Relaxed structures from a DFT study of CHCCCH2CHC adsorbed on Rh(211)

They can include metastable forms and reference structures, such as a clean host or a free molecule. Learned potentials proposed many of the starting structures, and made any amorphous part.

A slab (C6H4Rh72), relaxed in rev-vdW-DF2 with the first 36 atoms held:
82
Lattice="10.4379 0 0 -2.0876 10.227 0 0 0 25" pbc="T T F"
Rh 9.394 0.852 6
Rh 7.307 2.557 6
Rh 5.219 4.261 6
Rh 3.131 5.966 6
Rh 1.044 7.67 6
Rh -1.044 9.375 6
Rh 3.479 0 6.778
Rh 1.392 1.704 6.778
Rh -0.696 3.409 6.778
Rh 7.654 5.114 6.778
Rh 5.567 6.818 6.778
Rh 3.479 8.523 6.778
Rh 5.915 0.852 7.556
Rh 3.827 2.557 7.556
Rh 1.74 4.261 7.556
Rh -0.348 5.966 7.556
Rh 8.002 7.67 7.556
Rh 5.915 9.375 7.556
Rh 0 0 8.334
Rh 8.35 1.704 8.334
Rh 6.263 3.409 8.334
Rh 4.175 5.114 8.334
Rh 2.088 6.818 8.334
Rh 0 8.523 8.334
Rh 2.436 0.852 9.112
Rh 0.348 2.557 9.112
Rh 8.698 4.261 9.112
Rh 6.611 5.966 9.112
Rh 4.523 7.67 9.112
Rh 2.436 9.375 9.112
Rh 6.959 0 9.89
Rh 4.871 1.704 9.89
Rh 2.783 3.409 9.89
Rh 0.696 5.114 9.89
Rh -1.392 6.818 9.89
Rh 6.959 8.523 9.89
Rh 1.048 7.654 10.641
Rh -1.049 9.361 10.641
Rh 9.386 0.838 10.655
Rh 7.298 2.551 10.653
Rh 5.207 4.251 10.658
Rh 3.119 5.954 10.654
Rh 1.37 1.68 11.393
Rh 9.724 3.394 11.396
Rh 7.636 5.098 11.396
Rh 5.535 6.801 11.407
Rh 3.45 8.509 11.442
Rh 1.389 10.207 11.413
Rh 5.92 0.846 12.189
Rh 3.82 2.539 12.197
Rh 1.739 4.26 12.18
Rh -0.355 5.965 12.174
Rh 7.988 7.668 12.172
Rh 5.905 9.364 12.171
Rh 10.41 0.023 13.007
Rh 8.337 1.701 13.024
Rh 6.266 3.416 13.031
Rh 4.178 5.117 13.042
Rh 2.08 6.812 13.045
Rh -0.029 8.5 13.003
Rh 0.33 2.565 13.691
Rh 8.678 4.241 13.703
Rh 6.605 5.955 13.696
Rh 4.517 7.644 13.701
Rh 2.415 0.9 13.77
Rh 2.356 9.33 13.917
Rh 2.719 3.433 14.431
Rh 0.648 5.076 14.418
Rh 4.852 1.813 14.503
Rh 9.023 6.765 14.477
Rh 7.017 8.523 14.488
Rh 4.968 10.19 14.497
C -0.454 9.125 14.868
C 0.739 9.76 15.254
C 5.373 0.073 15.419
C -1.626 8.588 15.466
C 4.618 0.655 16.449
C 3.249 0.044 16.613
H -1.73 8.619 16.566
H 2.505 0.763 17.002
H 5.096 1.171 17.288
H 1.21 9.431 17.337

A slab (C6H4Rh72), relaxed in rev-vdW-DF2 with the first 36 atoms held:
82
Lattice="10.4379 0 0 -2.0876 10.227 0 0 0 25" pbc="T T F"
Rh 9.394 0.852 6
Rh 7.307 2.557 6
Rh 5.219 4.261 6
Rh 3.131 5.966 6
Rh 1.044 7.67 6
Rh -1.044 9.375 6
Rh 3.479 0 6.778
Rh 1.392 1.704 6.778
Rh -0.696 3.409 6.778
Rh 7.654 5.114 6.778
Rh 5.567 6.818 6.778
Rh 3.479 8.523 6.778
Rh 5.915 0.852 7.556
Rh 3.827 2.557 7.556
Rh 1.74 4.261 7.556
Rh -0.348 5.966 7.556
Rh 8.002 7.67 7.556
Rh 5.915 9.375 7.556
Rh 0 0 8.334
Rh 8.35 1.704 8.334
Rh 6.263 3.409 8.334
Rh 4.175 5.114 8.334
Rh 2.088 6.818 8.334
Rh 0 8.523 8.334
Rh 2.436 0.852 9.112
Rh 0.348 2.557 9.112
Rh 8.698 4.261 9.112
Rh 6.611 5.966 9.112
Rh 4.523 7.67 9.112
Rh 2.436 9.375 9.112
Rh 6.959 0 9.89
Rh 4.871 1.704 9.89
Rh 2.783 3.409 9.89
Rh 0.696 5.114 9.89
Rh -1.392 6.818 9.89
Rh 6.959 8.523 9.89
Rh 3.121 5.951 10.645
Rh 1.025 7.676 10.631
Rh 9.386 0.842 10.655
Rh 7.303 2.553 10.653
Rh 5.203 4.25 10.673
Rh -1.055 9.359 10.652
Rh 1.378 1.665 11.411
Rh 9.729 3.389 11.395
Rh 7.644 5.095 11.398
Rh 5.537 6.782 11.408
Rh 3.462 8.516 11.4
Rh 1.389 10.198 11.441
Rh 5.91 0.859 12.186
Rh 3.816 2.537 12.169
Rh 1.737 4.243 12.169
Rh -0.342 5.96 12.174
Rh 7.996 7.668 12.18
Rh 5.904 9.376 12.192
Rh 8.351 1.713 13.029
Rh 6.276 3.407 13.038
Rh 2.064 6.793 12.968
Rh -0.003 8.505 13.036
Rh 8.348 10.225 13.026
Rh 4.215 5.099 13.184
Rh 2.405 0.815 13.703
Rh 0.33 2.546 13.707
Rh 8.72 4.249 13.707
Rh 6.647 5.956 13.705
Rh 4.584 7.707 13.748
Rh 2.398 9.277 13.909
Rh 2.711 3.353 14.435
Rh 0.669 5.088 14.45
Rh 9.032 6.775 14.419
Rh 7.001 8.475 14.433
Rh 7.069 0.007 14.511
Rh 4.825 1.76 14.494
C 2.822 6.453 14.792
C 3.284 5.156 15.153
C 3.123 7.769 15.22
C 5.254 0.138 15.421
H 3.861 5.058 16.09
C 3.879 9.725 16.446
C 3.544 8.259 16.588
H 4.392 7.661 16.968
H 6.375 0.054 17.296
H 2.711 8.134 17.311

A slab (C6H4Rh72), relaxed in rev-vdW-DF2 with the first 36 atoms held:
82
Lattice="10.4379 0 0 -2.0876 10.227 0 0 0 25" pbc="T T F"
Rh 9.394 0.852 6
Rh 7.307 2.557 6
Rh 5.219 4.261 6
Rh 3.131 5.966 6
Rh 1.044 7.67 6
Rh -1.044 9.375 6
Rh 3.479 0 6.778
Rh 1.392 1.704 6.778
Rh -0.696 3.409 6.778
Rh 7.654 5.114 6.778
Rh 5.567 6.818 6.778
Rh 3.479 8.523 6.778
Rh 5.915 0.852 7.556
Rh 3.827 2.557 7.556
Rh 1.74 4.261 7.556
Rh -0.348 5.966 7.556
Rh 8.002 7.67 7.556
Rh 5.915 9.375 7.556
Rh 0 0 8.334
Rh 8.35 1.704 8.334
Rh 6.263 3.409 8.334
Rh 4.175 5.114 8.334
Rh 2.088 6.818 8.334
Rh 0 8.523 8.334
Rh 2.436 0.852 9.112
Rh 0.348 2.557 9.112
Rh 8.698 4.261 9.112
Rh 6.611 5.966 9.112
Rh 4.523 7.67 9.112
Rh 2.436 9.375 9.112
Rh 6.959 0 9.89
Rh 4.871 1.704 9.89
Rh 2.783 3.409 9.89
Rh 0.696 5.114 9.89
Rh -1.392 6.818 9.89
Rh 6.959 8.523 9.89
Rh 9.38 0.836 10.65
Rh 7.301 2.558 10.636
Rh 5.211 4.262 10.64
Rh 3.115 5.957 10.665
Rh 1.032 7.656 10.674
Rh -1.051 9.352 10.681
Rh 1.37 1.674 11.401
Rh 9.725 3.382 11.39
Rh 7.642 5.103 11.394
Rh 5.546 6.799 11.396
Rh 3.45 8.492 11.401
Rh 1.37 10.211 11.414
Rh 5.902 0.867 12.164
Rh 3.838 2.572 12.171
Rh 1.748 4.247 12.174
Rh -0.353 5.952 12.178
Rh 8.015 7.663 12.188
Rh 5.909 9.368 12.172
Rh 8.318 1.701 13.02
Rh 6.248 3.436 13.006
Rh 4.16 5.122 13.016
Rh 8.324 10.211 13.031
Rh 2.057 6.809 13.205
Rh -0.008 8.543 13.22
Rh 2.365 0.895 13.726
Rh 0.276 2.512 13.676
Rh 8.642 4.2 13.672
Rh 6.574 5.95 13.704
Rh 4.55 7.656 13.705
Rh 2.521 9.409 13.751
Rh 6.933 8.471 14.419
Rh 4.887 10.199 14.423
Rh 4.978 1.718 14.498
Rh 2.738 3.475 14.502
Rh 0.619 4.955 14.463
Rh 8.952 6.698 14.488
C 0.976 7.527 14.854
C 1.217 8.879 15.107
C 3.248 1.789 15.386
C 0.238 6.556 15.588
C 2.382 0.817 15.934
C 0.74 9.643 16.311
H 1.444 1.158 16.387
H 0.218 6.532 16.688
H -0.11 9.104 16.765
H 1.557 9.674 17.058

A slab (C6H4Rh72), relaxed in rev-vdW-DF2 with the first 36 atoms held:
82
Lattice="10.4379 0 0 -2.0876 10.227 0 0 0 25" pbc="T T F"
Rh 9.394 0.852 6
Rh 7.307 2.557 6
Rh 5.219 4.261 6
Rh 3.131 5.966 6
Rh 1.044 7.67 6
Rh -1.044 9.375 6
Rh 3.479 0 6.778
Rh 1.392 1.704 6.778
Rh -0.696 3.409 6.778
Rh 7.654 5.114 6.778
Rh 5.567 6.818 6.778
Rh 3.479 8.523 6.778
Rh 5.915 0.852 7.556
Rh 3.827 2.557 7.556
Rh 1.74 4.261 7.556
Rh -0.348 5.966 7.556
Rh 8.002 7.67 7.556
Rh 5.915 9.375 7.556
Rh 0 0 8.334
Rh 8.35 1.704 8.334
Rh 6.263 3.409 8.334
Rh 4.175 5.114 8.334
Rh 2.088 6.818 8.334
Rh 0 8.523 8.334
Rh 2.436 0.852 9.112
Rh 0.348 2.557 9.112
Rh 8.698 4.261 9.112
Rh 6.611 5.966 9.112
Rh 4.523 7.67 9.112
Rh 2.436 9.375 9.112
Rh 6.959 0 9.89
Rh 4.871 1.704 9.89
Rh 2.783 3.409 9.89
Rh 0.696 5.114 9.89
Rh -1.392 6.818 9.89
Rh 6.959 8.523 9.89
Rh 3.136 5.949 10.641
Rh 1.039 7.657 10.641
Rh 9.385 0.847 10.653
Rh 7.295 2.546 10.658
Rh 5.207 4.25 10.654
Rh -1.052 9.361 10.655
Rh 1.374 1.69 11.396
Rh 9.724 3.393 11.396
Rh 7.622 5.096 11.407
Rh 5.538 6.805 11.442
Rh 3.477 8.502 11.413
Rh 1.37 10.203 11.393
Rh 5.908 0.835 12.197
Rh 3.826 2.556 12.18
Rh 1.733 4.26 12.174
Rh -0.362 5.963 12.172
Rh 7.993 7.66 12.171
Rh 5.92 9.368 12.19
Rh 8.354 1.711 13.031
Rh 6.265 3.412 13.042
Rh 4.167 5.108 13.045
Rh 2.059 6.795 13.004
Rh -0.028 8.545 13.007
Rh 8.337 10.223 13.024
Rh 2.418 0.86 13.691
Rh 0.328 2.536 13.703
Rh 8.693 4.25 13.696
Rh 6.605 5.939 13.701
Rh 2.416 9.422 13.77
Rh 4.444 7.626 13.917
Rh 4.806 1.728 14.431
Rh 2.736 3.371 14.418
Rh 6.94 0.109 14.503
Rh 0.672 5.061 14.477
Rh -1.334 6.818 14.488
Rh 7.055 8.486 14.497
C 1.634 7.42 14.868
C 2.826 8.057 15.254
C 5.373 8.595 15.419
C 0.462 6.882 15.466
C 4.619 9.176 16.45
H 0.357 6.915 16.567
C 3.248 8.569 16.613
H 2.507 9.293 16.997
H 3.292 7.731 17.34
H 5.097 9.691 17.29

A slab (C6H4Rh72), relaxed in rev-vdW-DF2 with the first 36 atoms held:
82
Lattice="10.4379 0 0 -2.0876 10.227 0 0 0 25" pbc="T T F"
Rh 9.394 0.852 6
Rh 7.307 2.557 6
Rh 5.219 4.261 6
Rh 3.131 5.966 6
Rh 1.044 7.67 6
Rh -1.044 9.375 6
Rh 3.479 0 6.778
Rh 1.392 1.704 6.778
Rh -0.696 3.409 6.778
Rh 7.654 5.114 6.778
Rh 5.567 6.818 6.778
Rh 3.479 8.523 6.778
Rh 5.915 0.852 7.556
Rh 3.827 2.557 7.556
Rh 1.74 4.261 7.556
Rh -0.348 5.966 7.556
Rh 8.002 7.67 7.556
Rh 5.915 9.375 7.556
Rh 0 0 8.334
Rh 8.35 1.704 8.334
Rh 6.263 3.409 8.334
Rh 4.175 5.114 8.334
Rh 2.088 6.818 8.334
Rh 0 8.523 8.334
Rh 2.436 0.852 9.112
Rh 0.348 2.557 9.112
Rh 8.698 4.261 9.112
Rh 6.611 5.966 9.112
Rh 4.523 7.67 9.112
Rh 2.436 9.375 9.112
Rh 6.959 0 9.89
Rh 4.871 1.704 9.89
Rh 2.783 3.409 9.89
Rh 0.696 5.114 9.89
Rh -1.392 6.818 9.89
Rh 6.959 8.523 9.89
Rh 9.393 0.854 10.645
Rh 7.314 2.544 10.637
Rh 5.211 4.244 10.639
Rh -1.046 9.374 10.644
Rh 3.116 5.961 10.659
Rh 1.034 7.67 10.652
Rh 1.367 1.678 11.413
Rh 9.721 3.394 11.418
Rh 7.646 5.088 11.405
Rh 5.545 6.794 11.406
Rh 3.46 8.513 11.399
Rh 1.379 10.195 11.412
Rh 5.908 0.838 12.18
Rh 3.812 2.534 12.169
Rh 1.725 4.248 12.188
Rh -0.363 5.948 12.187
Rh 8.001 7.666 12.165
Rh 5.917 9.374 12.172
Rh -0.002 0.018 13.036
Rh 8.334 1.697 13.015
Rh 6.224 3.374 13.011
Rh 4.17 5.134 13.031
Rh -0.033 8.53 13.016
Rh 2.045 6.774 13.073
Rh 2.43 0.828 13.72
Rh 0.299 2.55 13.712
Rh 6.676 6.02 13.773
Rh 4.629 7.694 13.773
Rh 8.614 4.205 13.906
Rh 2.416 9.341 13.855
Rh 6.978 0.02 14.424
Rh 4.83 1.627 14.44
Rh 2.808 3.386 14.434
Rh 0.621 5.026 14.443
Rh -1.347 6.833 14.423
Rh 7.006 8.555 14.429
C 2.827 7.545 14.696
C 5.735 4.23 14.791
C 4.36 4.607 15.038
C 7.041 4.569 15.231
C 3.729 7.077 15.688
C 3.984 5.624 16.121
H 7.327 4.742 16.278
H 3.973 7.794 16.483
H 3.074 5.271 16.646
H 4.791 5.648 16.876
